Relaxed point defects in Na3CaMg5Al3P8 (P1)

Each is one defect in a periodic cell, named by the atoms that it adds and removes. Nearby atoms may have rearranged, and its site needn't be the most stable one. Unless it was free, the lattice is the bulk crystal's, which may come from another functional.

One P vacancy (Al9Ca3Mg15Na9P23, charge +3), relaxed in r2SCAN:
59
Lattice="-7.1532 0.0292 -7.0452 -0.0098 8.2938 -7.0447 7.1957 -8.2888 -7.0037" pbc="T T T"
P 0.588 0.966 -18.938
Al -0.575 -1.109 -18.486
Al -3.1 3.125 -16.754
Al -0.012 1.074 -16.71
Mg 0.703 -3.133 -16.626
P -0.565 -1.004 -15.956
P -0.771 3.089 -15.919
P -4.057 5.121 -15.919
Na 1.799 -5.085 -14.053
Na -5.314 7.196 -14.143
Ca -1.81 -3.08 -13.964
Na 1.74 -1.114 -13.977
Na -1.88 1.095 -13.962
Ca -1.794 5.185 -14.025
Na 1.718 3.228 -13.929
P 0.539 -2.989 -12.211
P -2.814 -1.019 -12.22
P 4.359 -1.041 -12.236
P -6.601 5.3 -12.239
P 4.225 -5.127 -12.113
P 0.552 0.959 -12.112
P -3.011 3.162 -12.143
Mg 3.075 -7.27 -11.823
Mg 2.944 -3.014 -11.583
Mg -4.108 1.018 -11.561
Mg 2.992 0.994 -11.574
Mg -4.198 5.229 -11.557
Mg -0.631 -5.087 -11.531
Al -0.587 -1.013 -11.453
Mg -0.613 3.126 -11.522
Al 4.492 -4.743 -9.843
Al 0.599 1.085 -9.656
Al -3.009 3.107 -9.689
Mg -2.77 7 -9.7
Mg 0.642 -3.117 -9.609
Mg -2.961 -0.967 -9.589
Mg 4.119 -0.985 -9.586
Mg 0.664 5.122 -9.589
P -0.488 -0.95 -8.979
P 2.884 1.144 -8.951
P -0.467 7.36 -8.957
P 6.526 -5.268 -8.872
P 3.086 -3.239 -8.865
P -4.255 1.184 -8.894
P -0.699 3.04 -8.903
P -4.083 5.106 -8.849
Na -1.682 1.01 -7.072
Na 1.838 -0.99 -7.01
Na 1.853 3.084 -7.034
Ca -1.744 5.178 -7.033
Na 5.565 -7.248 -6.87
P 0.556 -3.002 -5.176
P 4.135 -5.166 -5.136
P -2.798 -1.019 -5.134
P 0.613 0.921 -5.059
Mg -0.497 3.06 -4.599
Mg 2.989 -3.034 -4.466
Al -0.497 -1.039 -4.436
Al 0.655 1.064 -2.639

One P vacancy (Al9Ca3Mg15Na9P23, charge -3), loosely relaxed in r2SCAN:
59
Lattice="-7.1532 0.0292 -7.0452 -0.0098 8.2938 -7.0447 7.1957 -8.2888 -7.0037" pbc="T T T"
Al -0.456 -0.976 -18.245
Al -3.041 3.214 -16.686
Mg 0.628 -3.198 -16.552
Al 2.027 1.079 -16.361
P -4.198 5.18 -15.95
P -0.579 -1.135 -15.872
P -0.853 3.211 -15.844
Na -1.607 1.024 -14.177
Ca -1.785 -3.156 -14.097
Na 1.723 -1.015 -14.097
Na 1.72 3.094 -14.12
Ca -1.86 5.162 -14.125
Na 1.777 -5.192 -13.985
Na -5.412 7.325 -14.036
Na 5.534 1.049 -13.903
P 4.196 -5.029 -12.383
P 0.543 -3.023 -12.173
P -2.825 -1.031 -12.241
P 4.444 -0.984 -12.161
P -3.054 3.144 -12.179
P -6.625 5.319 -12.19
P 0.557 0.946 -12.068
P 0.828 -7.348 -11.769
Mg -4.188 1.004 -11.629
Mg 3.025 1.01 -11.565
Mg -0.646 3.11 -11.587
Mg 3.015 -2.998 -11.516
Al -0.578 -1.057 -11.462
Mg -4.194 5.29 -11.525
Mg -0.515 -5.294 -11.291
Al 3.884 -5.329 -9.775
Al 0.583 1.109 -9.656
Al -3.077 3.105 -9.72
Mg -3.018 -0.962 -9.611
Mg 0.564 5.177 -9.646
Mg -3.176 7.454 -9.632
Mg 0.61 -3.146 -9.543
Mg 4.2 -1 -9.527
P -0.538 -0.907 -8.998
P -4.335 1.156 -8.995
P -0.741 3.052 -8.967
P -0.629 7.338 -9.046
P 6.37 -5.353 -8.923
P 3.053 -3.172 -8.898
P 2.861 1.195 -8.936
P -4.072 5.079 -8.926
Na 1.818 -1.036 -7.08
Na -1.763 1.077 -7.105
Na 1.748 3.158 -7.009
Ca -1.791 5.282 -7.033
P -2.785 -1.093 -5.386
P 0.538 -3.013 -5.21
P 4.206 -5.166 -5.079
P 0.5 0.944 -5.077
Mg -3.883 1.032 -4.731
Mg 2.974 -3.078 -4.503
Al -0.637 -1.068 -4.484
Mg -0.705 3.144 -4.508
Al 0.506 1.063 -2.641

One P vacancy (Al9Ca3Mg15Na9P23, charge -1), relaxed in r2SCAN:
59
Lattice="-7.1532 0.0292 -7.0452 -0.0098 8.2938 -7.0447 7.1957 -8.2888 -7.0037" pbc="T T T"
Al -0.152 -0.88 -18.666
Mg 0.631 -3.128 -16.695
Al -2.976 3.162 -16.672
Al 0.524 1.327 -16.589
P -0.378 -0.847 -16.089
P 2.848 1.168 -15.961
P -4.081 5.141 -15.933
P -0.763 3.202 -15.699
Na 1.86 -5.016 -14.122
Na 1.842 -0.979 -14.092
Na 5.305 1.033 -14.105
Na -5.358 7.153 -14.141
Ca -1.716 -3.12 -14.006
Na -1.773 1.054 -14.019
Na 1.845 3.13 -14
Ca -1.814 5.25 -13.992
P -6.639 5.119 -12.272
P 0.609 -2.987 -12.173
P -2.784 -1.031 -12.22
P 4.53 -0.993 -12.226
P -3.007 3.131 -12.167
P 4.013 -5.255 -12.133
P 0.612 0.952 -12.059
Mg 2.476 -7.368 -11.584
Mg -4.168 1.006 -11.592
Mg 3.091 0.983 -11.571
Mg -0.602 3.11 -11.563
Mg -4.218 5.234 -11.572
Mg 3.081 -3 -11.518
Mg -0.426 -5.239 -11.391
Al -0.539 -1.033 -11.437
Al 4.085 -5.232 -9.703
Al -3.04 3.12 -9.727
Mg -3.057 7.363 -9.661
Mg -2.961 -0.953 -9.595
Mg 4.345 -0.972 -9.637
Al 0.636 1.104 -9.631
Mg 0.628 5.15 -9.604
Mg 0.697 -3.11 -9.524
P -0.489 -0.911 -8.965
P -4.291 1.175 -8.961
P -0.565 7.333 -9.007
P 6.447 -5.282 -8.906
P 3.172 -3.169 -8.875
P 2.942 1.153 -8.942
P -0.716 3.035 -8.927
P -4.083 5.115 -8.928
Na 1.868 -1.025 -7.041
Na -1.894 1.063 -6.977
Na 1.783 3.089 -6.995
Ca -1.79 5.181 -7.016
P 0.571 -3.008 -5.169
P -2.9 -1.003 -5.191
P 4.292 -5.173 -5.055
P 0.528 0.89 -5.053
Mg 3.026 -3.076 -4.468
Mg -0.727 3.016 -4.541
Al -0.629 -1.072 -4.433
Al 0.568 1.059 -2.623

One P vacancy (Al9Ca3Mg15Na9P23, charge -2, atomic moments summing to 0.2 μB), relaxed in r2SCAN:
59
Lattice="-7.1532 0.0292 -7.0452 -0.0098 8.2938 -7.0447 7.1957 -8.2888 -7.0037" pbc="T T T"
Al -0.103 -0.814 -18.558
Mg 0.619 -3.13 -16.672
Al -2.942 3.163 -16.685
Al 0.455 1.191 -16.602
P 2.811 1.163 -15.987
P -0.436 -0.95 -15.878
P -4.074 5.142 -15.935
P -0.754 3.163 -15.708
Na 1.829 -5.069 -14.113
Na 1.848 -0.983 -14.062
Na -5.389 7.21 -14.14
Ca -1.694 -3.123 -14.009
Na -1.768 1.051 -13.995
Na 1.843 3.113 -14.02
Ca -1.799 5.244 -14.004
P -6.64 5.159 -12.26
P 0.616 -2.972 -12.153
P -2.78 -1.027 -12.213
P 4.574 -0.972 -12.178
P -3.005 3.147 -12.171
P 4.028 -5.234 -12.149
P 0.625 0.969 -12.045
Mg 2.341 -7.32 -11.673
Mg -4.163 1.011 -11.599
Mg 3.114 0.991 -11.556
Mg -0.597 3.12 -11.566
Mg -4.222 5.26 -11.579
Mg -0.333 -5.361 -11.524
Mg 3.09 -2.989 -11.513
Al -0.524 -1.027 -11.44
Al 4.067 -5.245 -9.732
Al -3.042 3.131 -9.733
Mg -3.086 7.393 -9.699
Mg 0.678 -3.151 -9.552
Mg 4.345 -0.989 -9.594
Mg -2.957 -0.949 -9.598
Al 0.641 1.107 -9.623
Mg 0.635 5.164 -9.61
P -0.484 -0.915 -8.963
P -4.282 1.179 -8.99
P -0.58 7.336 -9.028
P 6.425 -5.287 -8.936
P 3.152 -3.187 -8.874
P 2.946 1.163 -8.929
P -0.712 3.046 -8.932
P -4.082 5.122 -8.929
Na 5.381 -7.253 -7.041
Na 1.872 -1.031 -7.045
Na -1.913 1.078 -6.988
Na 1.776 3.11 -6.986
Ca -1.783 5.206 -6.998
P 0.582 -3.004 -5.172
P -2.902 -0.988 -5.22
P 4.313 -5.172 -5.051
P 0.531 0.898 -5.06
Mg -0.722 3.04 -4.552
Mg 3.041 -3.084 -4.471
Al -0.639 -1.065 -4.452
Al 0.562 1.068 -2.622

One Mg vacancy (Al9Ca3Mg14Na9P24, charge -2), relaxed in r2SCAN:
59
Lattice="-7.1532 0.0292 -7.0452 -0.0098 8.2938 -7.0447 7.1957 -8.2888 -7.0037" pbc="T T T"
Al -0.58 -0.997 -18.488
Al 0.575 1.112 -16.66
Al -2.991 3.06 -16.696
Mg 0.679 -3.124 -16.605
P -0.479 -0.946 -16.035
P 2.909 1.169 -15.988
P -0.732 2.97 -15.888
P -4.043 5.102 -15.917
Na 1.836 -0.978 -14.071
Na 1.797 -5.129 -14.014
Ca -1.765 -3.122 -14.038
Na -1.77 1.017 -14.034
Na 5.387 1.091 -13.962
P 0.573 -2.957 -12.438
P -2.787 -1.052 -12.218
P 4.315 -1.069 -12.19
P -3.011 3.137 -12.192
P -6.629 5.322 -12.248
P 0.558 -7.283 -12.053
P 4.138 -5.11 -12.129
P 0.548 0.942 -12.066
Mg 3.022 -7.267 -11.565
Mg -4.141 0.979 -11.624
Mg 2.996 1.004 -11.557
Mg -0.605 3.114 -11.555
Mg -4.165 5.256 -11.592
Mg -0.49 -4.952 -11.359
Al -0.504 -1.14 -11.413
Mg 2.802 -3.049 -11.347
Al 4.167 -5.146 -9.661
Al -3.028 3.119 -9.742
Mg -2.934 -0.955 -9.608
Mg 4.196 -1.02 -9.562
Al 0.546 1.056 -9.632
Mg 0.658 5.147 -9.574
Mg -2.989 7.334 -9.634
P -0.501 -0.954 -8.995
P -4.27 1.179 -8.977
P -0.519 7.344 -8.998
P 6.504 -5.289 -8.918
P 2.854 1.126 -8.928
P -0.726 3.062 -8.919
P -4.055 5.114 -8.949
P 3.188 -3.205 -8.824
Ca -1.607 -3.087 -7.173
Na 1.791 -1.172 -7.162
Na 1.785 -5.067 -7.114
Na -1.794 1.051 -7.05
Na -5.335 -0.983 -7.043
Na 1.802 3.101 -7.021
Ca -1.871 5.173 -6.969
P -2.803 -1.028 -5.23
P 4.216 -5.177 -5.063
P 0.568 -3.009 -5.147
P 0.548 0.938 -5.064
Mg 3.023 -3.083 -4.468
Mg -0.644 3.111 -4.517
Al -0.574 -1.055 -4.433
Al 0.595 1.079 -2.628

One Mg vacancy (Al9Ca3Mg14Na9P24, charge -1, atomic moments summing to 0.5 μB), relaxed in r2SCAN:
59
Lattice="-7.1532 0.0292 -7.0452 -0.0098 8.2938 -7.0447 7.1957 -8.2888 -7.0037" pbc="T T T"
Al -0.577 -1.006 -18.495
Al 0.579 1.111 -16.659
Al -3.008 3.081 -16.706
Mg 0.683 -3.125 -16.608
P -0.491 -0.951 -16.033
P 2.905 1.163 -15.986
P -0.738 2.964 -15.893
P -4.048 5.107 -15.914
Na 1.845 -0.975 -14.075
Na 1.808 -5.142 -14.024
Ca -1.757 -3.133 -14.023
Na -1.773 1.02 -14.023
Na 5.401 1.083 -13.972
P 0.582 -2.967 -12.428
P 4.318 -1.063 -12.189
P -2.778 -1.049 -12.216
P -3.012 3.138 -12.186
P -6.627 5.321 -12.246
P 4.139 -5.117 -12.126
P 0.547 0.946 -12.064
P 0.557 -7.289 -12.046
Mg 3.022 -7.276 -11.572
Mg -4.141 0.984 -11.619
Mg 2.998 1.013 -11.568
Mg -4.166 5.258 -11.591
Mg -0.608 3.125 -11.549
Mg -0.495 -4.974 -11.366
Mg 2.837 -3.047 -11.382
Al -0.488 -1.137 -11.416
Al 4.167 -5.169 -9.666
Al -3.034 3.115 -9.733
Mg -2.943 -0.957 -9.597
Mg 4.191 -0.989 -9.567
Al 0.53 1.071 -9.627
Mg 0.654 5.148 -9.572
Mg -2.986 7.328 -9.634
P -0.489 -0.961 -9.007
P -4.274 1.175 -8.974
P -0.522 7.341 -8.994
P 6.498 -5.281 -8.916
P 2.854 1.133 -8.938
P -0.73 3.062 -8.914
P -4.059 5.114 -8.94
P 3.192 -3.199 -8.837
Ca -1.629 -3.086 -7.154
Na 1.774 -5.083 -7.1
Na 1.784 -1.145 -7.143
Na -5.341 -0.983 -7.046
Na -1.795 1.05 -7.046
Na 1.8 3.103 -7.017
Ca -1.855 5.174 -6.985
P 0.569 -3.007 -5.151
P -2.804 -1.03 -5.228
P 4.217 -5.174 -5.076
P 0.549 0.939 -5.059
Mg 3.02 -3.078 -4.465
Mg -0.638 3.112 -4.524
Al -0.575 -1.054 -4.43
Al 0.591 1.074 -2.622

One Al vacancy (Al8Ca3Mg15Na9P24, charge -3), relaxed in r2SCAN:
59
Lattice="-7.1532 0.0292 -7.0452 -0.0098 8.2938 -7.0447 7.1957 -8.2888 -7.0037" pbc="T T T"
Al -0.48 -0.893 -18.372
Al -3 3.211 -16.69
Mg 0.667 -3.115 -16.599
P -0.542 -1.069 -15.947
P 3.073 1.157 -15.918
P -4.143 5.184 -15.946
P -0.825 3.209 -15.831
Na 1.781 -0.883 -14.19
Na -1.625 1.015 -14.192
Na 1.741 2.97 -14.196
Ca -1.7 -3.14 -14.071
Na 5.374 1.044 -14.063
Ca -1.83 5.222 -14.085
Na 1.804 -5.22 -13.995
P 0.559 -7.379 -12.403
P 0.563 -3.048 -12.159
P 4.372 -1.052 -12.163
P -2.785 -1.033 -12.249
P -3.018 3.176 -12.187
P -6.618 5.322 -12.229
P 4.172 -5.171 -12.126
P 0.579 0.939 -12.054
Mg -4.128 1.019 -11.641
Mg -0.61 3.112 -11.592
Mg 3.003 -3.061 -11.474
Al -0.537 -1.075 -11.456
Mg 3.055 0.999 -11.548
Mg -4.187 5.295 -11.539
Mg 2.797 -7.257 -11.386
Mg -0.495 -5.404 -11.316
Al -3.031 3.142 -9.736
Al 4.207 -5.267 -9.633
Mg -2.969 -0.959 -9.632
Al 0.61 1.103 -9.63
Mg 0.616 5.159 -9.637
Mg -2.954 7.385 -9.61
Mg 0.618 -3.17 -9.54
Mg 4.224 -1.058 -9.547
P -0.504 -0.914 -8.975
P -4.236 1.181 -9.019
P -0.494 7.322 -9.042
P 6.565 -5.276 -8.916
P 2.891 1.173 -8.922
P -0.717 3.054 -8.943
P -4.035 5.122 -8.909
P 3.086 -3.247 -8.841
Na -5.362 -0.995 -7.058
Na 1.837 -1.039 -7.063
Na -1.885 1.088 -6.977
Na 1.776 3.156 -7.01
Ca -1.8 5.223 -6.951
P 0.546 -3.005 -5.213
P -2.845 -0.993 -5.206
P 4.206 -5.162 -5.058
P 0.556 0.938 -5.065
Mg 2.993 -3.076 -4.518
Al -0.605 -1.053 -4.451
Mg -0.614 3.131 -4.5
Al 0.605 1.067 -2.615

One Al vacancy (Al8Ca3Mg15Na9P24, charge -2, atomic moments summing to 0.5 μB), relaxed in r2SCAN:
59
Lattice="-7.1532 0.0292 -7.0452 -0.0098 8.2938 -7.0447 7.1957 -8.2888 -7.0037" pbc="T T T"
Al -0.474 -0.929 -18.346
Al -3.003 3.206 -16.681
Mg 0.644 -3.136 -16.586
P 3.086 1.153 -15.959
P -0.53 -1.063 -15.938
P -4.147 5.181 -15.943
P -0.814 3.203 -15.838
Na -1.636 1.025 -14.174
Na 1.72 2.992 -14.172
Na 1.774 -0.928 -14.148
Ca -1.826 5.206 -14.093
Na 1.794 -5.209 -13.988
Ca -1.721 -3.128 -14.049
Na 5.423 1.044 -14.003
P 0.623 -7.373 -12.275
P 4.179 -5.138 -12.155
P 0.558 -3.035 -12.166
P -2.793 -1.03 -12.249
P 4.391 -1.028 -12.17
P -3.021 3.166 -12.185
P -6.622 5.315 -12.215
P 0.58 0.944 -12.06
Mg -4.133 1.015 -11.64
Mg -0.615 3.114 -11.588
Mg 2.969 -7.277 -11.502
Mg 2.991 -3.023 -11.492
Al -0.549 -1.061 -11.457
Mg 3.048 1.009 -11.539
Mg -4.2 5.267 -11.543
Mg -0.503 -5.356 -11.312
Al 4.177 -5.186 -9.696
Al -3.035 3.131 -9.735
Mg -2.978 -0.959 -9.631
Al 0.607 1.106 -9.632
Mg 0.611 5.156 -9.631
Mg -2.971 7.304 -9.642
Mg 0.604 -3.151 -9.544
Mg 4.222 -1.028 -9.537
P -0.511 -0.907 -8.977
P -4.258 1.181 -9.005
P -0.521 7.332 -9.024
P 6.503 -5.313 -8.908
P 3.075 -3.229 -8.857
P 2.89 1.176 -8.92
P -0.722 3.056 -8.942
P -4.064 5.101 -8.899
Na -5.365 -1.001 -7.056
Na 1.83 -1.03 -7.061
Na -1.849 1.08 -7.018
Na 1.779 3.151 -7.017
Ca -1.791 5.222 -6.965
P 0.548 -3.005 -5.207
P -2.826 -1.026 -5.216
P 4.21 -5.163 -5.067
P 0.552 0.935 -5.069
Mg 2.993 -3.074 -4.511
Al -0.588 -1.056 -4.456
Mg -0.61 3.119 -4.513
Al 0.595 1.059 -2.628

One interstitial P atom (Al9Ca3Mg15Na9P25, charge +1), relaxed in r2SCAN:
61
Lattice="-7.1532 0.0292 -7.0452 -0.0098 8.2938 -7.0447 7.1957 -8.2888 -7.0037" pbc="T T T"
Al -0.578 -1.057 -18.47
Al 0.575 1.045 -16.718
Al -3.027 3.078 -16.741
Mg 0.689 -3.134 -16.626
P 2.909 1.053 -16.077
P -0.506 -0.979 -15.998
P -0.746 2.946 -16.006
P -4.007 5.112 -15.931
Na 1.829 -1.103 -14.073
Na 1.8 -5.131 -14.027
Ca -1.75 -3.107 -14.005
Na 5.399 0.991 -14.011
Na -1.77 1.081 -14.032
Na 2.079 2.291 -13.914
P -2.863 -1.003 -12.275
P -6.63 5.315 -12.258
P 0.489 -2.974 -12.168
P -2.943 3.191 -12.212
P 0.556 -7.371 -12.103
P 4.09 -5.098 -12.068
P 4.316 -1.084 -12.14
P 0.564 0.934 -12.058
Mg 3.01 -7.305 -11.619
Mg -4.142 1.082 -11.618
Mg -0.534 3.16 -11.598
Mg -4.172 5.268 -11.604
Mg -0.6 -5.206 -11.536
Mg 2.885 -3.022 -11.472
Al -0.648 -0.992 -11.456
Mg 3.01 0.935 -11.457
Al -2.999 3.155 -9.764
Mg -2.957 7.272 -9.688
Al 4.107 -5.25 -9.621
Mg 0.476 -3.073 -9.573
Mg -3.051 -0.909 -9.625
Al 0.563 1.124 -9.644
Mg 4.171 -0.97 -9.492
Mg 0.724 5.174 -9.494
P -0.49 7.362 -9.072
P -0.614 -0.834 -9.011
P -4.282 1.242 -8.985
P -0.689 3.105 -8.964
P 6.438 -5.247 -8.872
P 2.852 1.163 -8.9
P -4.059 5.115 -8.936
P 3.009 -3.205 -8.721
P 1.169 -3.62 -7.159
Ca -1.723 -3.04 -7.105
Na -5.348 -0.968 -7.055
Na -1.84 1.125 -7.062
Na 1.754 -0.748 -7.044
Na 1.805 3.151 -6.989
Ca -1.844 5.176 -7
P -2.802 -1.014 -5.278
P 4.149 -5.221 -5.104
P 0.652 -2.837 -5.132
P 0.541 1.08 -5.073
Mg 3.091 -3.09 -4.458
Al -0.596 -0.876 -4.484
Mg -0.688 3.18 -4.487
Al 0.59 1.145 -2.63

One interstitial P atom (Al9Ca3Mg15Na9P25, charge +3), relaxed in r2SCAN:
61
Lattice="-7.1532 0.0292 -7.0452 -0.0098 8.2938 -7.0447 7.1957 -8.2888 -7.0037" pbc="T T T"
Al -0.473 -1.071 -18.402
Al -3.033 3.144 -16.72
Al 0.519 1.151 -16.63
Mg 0.656 -3.146 -16.491
P -0.527 -0.92 -15.984
P 2.826 1.115 -15.863
P -0.701 3.098 -15.948
P -4.042 5.121 -15.914
Na 1.542 -5.57 -14.07
Na 1.474 -0.654 -14.072
Ca -1.799 -3.106 -13.97
Ca -1.78 5.221 -14.034
Na 5.429 0.998 -13.946
Na -1.845 1.203 -13.925
Na 1.645 3.062 -13.91
Mg 2.758 -3.083 -13.01
P 0.462 -2.981 -12.266
P -2.855 -1.017 -12.254
P -6.553 5.293 -12.143
P 0.547 -7.336 -12.011
P 4.136 -4.961 -11.989
P 4.323 -1.259 -12.034
P 0.495 0.987 -12.019
P -3.049 3.195 -12.039
Mg -0.65 -5.158 -11.518
Al -0.632 -1.01 -11.457
Mg -4.17 1.026 -11.543
Mg 2.912 0.978 -11.453
Mg -0.653 3.168 -11.462
Mg 2.967 -7.293 -11.422
Mg -4.156 5.298 -11.444
P 4.565 -3.11 -10.765
Mg 0.729 -3.121 -9.719
Mg -2.971 -0.986 -9.599
Al 0.547 1.084 -9.588
Al -3.04 3.088 -9.588
Mg 0.704 5.123 -9.599
Mg -2.987 7.306 -9.49
Al 4.171 -5.382 -9.391
Mg 4.165 -0.794 -9.285
P 3.202 -3.208 -8.989
P -0.485 -0.98 -8.987
P -4.257 1.13 -8.9
P 2.836 1.225 -8.87
P -0.503 7.3 -8.917
P 6.478 -5.338 -8.829
P -0.704 3.027 -8.849
P -4.075 5.089 -8.642
Ca -1.453 5.192 -7.137
Na -5.25 -1.041 -7.007
Na -1.74 0.972 -7.006
Na 1.711 -0.936 -6.929
Na 1.842 3.151 -6.935
P 0.541 -2.999 -5.155
P 4.108 -5.242 -5.117
P -2.833 -0.974 -5.081
P 0.521 0.936 -4.989
Mg 2.987 -3.072 -4.473
Al -0.585 -1.06 -4.362
Mg -0.572 3.105 -4.44
Al 0.609 1.007 -2.583

One interstitial P atom (Al9Ca3Mg15Na9P25, charge -1), relaxed in r2SCAN:
61
Lattice="-7.1532 0.0292 -7.0452 -0.0098 8.2938 -7.0447 7.1957 -8.2888 -7.0037" pbc="T T T"
Al -0.567 -0.961 -18.382
Al -3.01 3.149 -16.76
Mg 0.646 -3.114 -16.602
Al 0.607 1.107 -16.624
P -0.512 -0.906 -15.915
P 2.9 1.166 -15.946
P -0.712 3.034 -15.916
P -3.967 5.158 -15.942
Na -4.791 3.031 -14.101
Na -5.405 7.263 -14.064
Na 1.807 -5.158 -14.008
Ca -1.765 -3.11 -14.038
Na 1.819 -1.018 -14.049
Na -1.771 1.023 -14.021
P 0.566 -3.025 -12.201
P -2.811 -1.019 -12.233
P 0.571 0.873 -12.158
P 4.116 -5.125 -12.095
P 4.329 -0.967 -12.105
P -2.997 3.138 -12.14
P -6.609 5.47 -12.111
P 0.563 -7.293 -12.014
Mg -4.188 0.994 -11.563
Mg 2.995 1.04 -11.583
Mg -0.561 3.085 -11.625
Mg 3.02 -7.273 -11.544
Mg -0.605 -5.158 -11.507
Mg 2.994 -3.02 -11.457
Al -0.576 -1.094 -11.472
Mg -4.191 5.263 -11.53
Al 4.173 -5.181 -9.695
Al 0.607 0.938 -9.731
Al -3.134 3.057 -9.711
Mg 0.675 -3.195 -9.567
Mg -2.943 -0.923 -9.588
Mg -3.03 7.319 -9.619
Mg 4.178 -0.964 -9.526
Mg 0.625 5.075 -9.356
P -0.852 2.691 -9.178
P -0.479 -1.04 -8.987
P 2.877 1.153 -8.992
P 6.46 -5.249 -8.92
P -4.353 1.145 -8.939
P -4.081 5.083 -8.888
P -0.594 7.372 -8.943
P 3.11 -3.193 -8.836
P -0.077 3.688 -7.415
Na 5.378 -7.212 -6.978
Na 1.853 -5.152 -6.991
Ca -1.74 -3.063 -6.987
Na 1.781 -1.031 -6.988
Na -1.766 1.089 -6.96
Ca -1.946 5.468 -6.933
P -2.817 -1.032 -5.186
P 4.151 -5.128 -5.114
P 0.554 -3.022 -5.095
P 0.539 0.858 -5.01
Mg -0.57 3.157 -4.845
Mg 2.976 -3.023 -4.432
Al -0.588 -1.085 -4.343
Al 0.506 1.079 -2.619

One interstitial P atom (Al9Ca3Mg15Na9P25, charge -3), relaxed in r2SCAN:
61
Lattice="-7.1532 0.0292 -7.0452 -0.0098 8.2938 -7.0447 7.1957 -8.2888 -7.0037" pbc="T T T"
P 0.466 0.748 -19.214
Al -0.594 -1.134 -18.484
Al 0.742 1.246 -16.795
Al -3.052 3.131 -16.705
Mg 0.687 -3.13 -16.549
P -0.455 -0.901 -16.047
P -0.858 3.06 -15.863
P -4.096 5.149 -15.938
P 3.018 1.015 -15.839
Na 1.82 -0.973 -14.08
Na -1.794 1.061 -14.065
Ca -1.788 5.171 -14.094
Ca -1.744 -2.998 -14.042
Na 5.359 0.993 -14.017
Na -5.371 7.248 -14.05
Na 1.828 -5.175 -13.892
P 4.441 -5.16 -12.287
P 0.447 -2.777 -12.326
P 4.297 -1.112 -12.184
P -2.877 -0.968 -12.205
P -6.543 5.247 -12.206
P 0.557 1.03 -12.085
P -3.021 3.157 -12.146
Mg 3.016 -7.227 -11.606
Mg -0.558 -5.156 -11.564
Mg 2.956 -3.125 -11.553
Mg 3.017 0.978 -11.579
Mg -0.616 3.156 -11.553
Al -0.623 -0.945 -11.508
Mg -4.167 1.037 -11.54
Mg -4.153 5.274 -11.495
P 1.79 -5.181 -10.837
Al 3.965 -5.182 -9.737
Mg 0.721 -3.205 -9.651
Al 0.582 1.089 -9.662
Al -3.028 3.116 -9.682
Mg 4.218 -0.993 -9.569
Mg -2.979 -0.949 -9.592
Mg 0.644 5.149 -9.61
Mg -2.956 7.295 -9.577
P -0.509 -0.947 -9.003
P -0.489 7.318 -8.991
P 6.471 -5.27 -8.873
P -4.256 1.18 -8.924
P 2.852 1.156 -8.946
P -0.698 3.045 -8.946
P -4.039 5.091 -8.876
P 3.179 -3.079 -8.711
Na 1.854 -5.182 -7.058
Na 1.845 -1.021 -7.057
Na -1.724 1.06 -6.985
Na 1.782 3.112 -6.99
Ca -1.753 5.129 -6.954
P 0.551 -2.996 -5.188
P -2.8 -1.032 -5.193
P 4.151 -5.16 -5.083
P 0.577 0.911 -5.012
Mg 2.992 -3.049 -4.5
Al -0.567 -1.054 -4.412
Mg -0.52 3.103 -4.45
Al 0.587 1.094 -2.558

One interstitial P atom (Al9Ca3Mg15Na9P25, charge +2, atomic moments summing to 0.4 μB), loosely relaxed in r2SCAN:
61
Lattice="-7.1532 0.0292 -7.0452 -0.0098 8.2938 -7.0447 7.1957 -8.2888 -7.0037" pbc="T T T"
Al -0.545 -1.072 -18.402
Al -3.024 3.146 -16.72
Al 0.535 1.137 -16.635
Mg 0.651 -3.138 -16.485
P -0.537 -0.915 -15.973
P 2.843 1.115 -15.887
P -0.697 3.091 -15.94
P -4.041 5.123 -15.902
Na 1.524 -0.653 -14.076
Na 1.58 -5.56 -14.04
Ca -1.795 -3.1 -13.973
Na -1.835 1.167 -13.952
Ca -1.778 5.206 -14.025
Na -5.273 7.246 -14.04
Na 5.404 1.029 -13.938
Na 1.706 3.094 -13.945
Mg 2.796 -3.074 -12.913
P 0.467 -2.977 -12.252
P -2.843 -1.009 -12.233
P 4.328 -1.095 -12.15
P -6.574 5.297 -12.127
P 0.542 -7.351 -12.006
P 4.122 -5.104 -12.04
P 0.505 0.994 -12.021
P -3.047 3.184 -12.042
Mg -0.632 -5.16 -11.511
Mg -4.168 1.022 -11.534
Mg 2.941 1.004 -11.497
Mg -0.647 3.164 -11.465
Mg 2.968 -7.331 -11.447
Al -0.615 -1.005 -11.447
Mg -4.171 5.28 -11.433
P 4.368 -3.146 -10.818
Mg 0.744 -3.122 -9.695
Mg -2.961 -0.982 -9.587
Al 0.564 1.09 -9.59
Al -3.04 3.094 -9.585
Mg 0.702 5.128 -9.595
Mg -2.989 7.298 -9.489
Al 4.186 -5.364 -9.447
Mg 4.149 -0.842 -9.379
P -0.481 -0.971 -8.975
P 3.164 -3.233 -8.878
P -4.252 1.13 -8.898
P 2.853 1.214 -8.884
P -0.701 3.034 -8.85
P -0.501 7.303 -8.924
P 6.493 -5.342 -8.815
P -4.079 5.086 -8.635
Ca -1.474 5.211 -7.112
Na -1.757 0.998 -6.977
Na 1.738 -0.949 -6.939
Na 1.83 3.143 -6.931
P 4.122 -5.195 -5.102
P 0.549 -3.001 -5.149
P -2.828 -1.018 -5.09
P 0.525 0.94 -4.985
Mg 2.993 -3.055 -4.466
Al -0.581 -1.061 -4.364
Mg -0.613 3.117 -4.423
Al 0.608 1.02 -2.574
